Relaxed structures from a DFT study of a free-standing (100) film of 8 cation layers cut from tetragonal (P42/nmc) ZrO2; indexed on a 3.6 × 3.6 × 5.2 Å cell, with 1 HCl taken up on each face per 37 Å² cell

They can include metastable forms, forms that only their symmetry keeps from distorting, and reference structures, such as a clean host or a free molecule. Many lattices were held, and may come from another functional. Learned potentials proposed many of the starting structures, and made any amorphous part.

A film (2 Cl, 2 H, 32 O and 16 Zr atoms), relaxed in r2SCAN+rVV10:
52
Lattice="5.2038 0 0 0 7.1895 0 0 0 31.1" pbc="T T F"
Cl 2.749 0.29 6.992
H 4.306 1.958 8.256
O 4.038 2.32 9.11
O 1.059 5.284 9.149
O 3.549 5.317 9.283
Zr 2.211 6.973 9.311
O 1.39 1.75 9.428
Zr 2.275 3.605 9.532
Zr 4.862 5.368 10.798
O 3.508 0.147 10.9
Zr 5.081 1.762 10.979
O 0.866 7.056 11.04
O 3.487 3.53 11.142
O 0.876 3.661 11.12
O 1.463 1.762 12.754
O 4.144 5.486 12.769
O 4.084 1.741 12.865
Zr 2.572 7.188 12.884
Zr 2.484 3.569 12.966
O 1.59 5.397 13.027
Zr 5.158 1.763 14.615
O 0.985 3.547 14.617
Zr 5.191 5.413 14.555
O 1.037 0.03 14.674
O 3.626 3.624 14.654
O 3.619 7.166 14.661
O 4.182 1.772 16.438
O 1.603 5.344 16.43
O 4.188 5.42 16.445
Zr 2.621 0.011 16.533
O 1.583 1.835 16.485
Zr 2.655 3.578 16.501
Zr 0.108 5.37 18.123
O 1.024 7.18 18.074
Zr 0.06 1.796 18.224
O 3.737 3.536 18.235
O 3.678 0.095 18.328
O 1.153 3.582 18.345
O 1.734 1.672 20.04
O 4.326 5.324 19.956
O 1.74 5.464 19.992
Zr 2.735 3.569 20.124
O 4.303 1.952 20.2
Zr 2.95 7.172 20.293
Zr 0.336 5.411 21.566
O 1.225 3.551 21.673
Zr 0.394 1.591 21.788
O 4.263 7.118 21.808
O 1.549 7.097 21.948
O 3.783 4.119 21.994
H 3.513 3.76 22.847
Cl 5.052 2.084 24.108
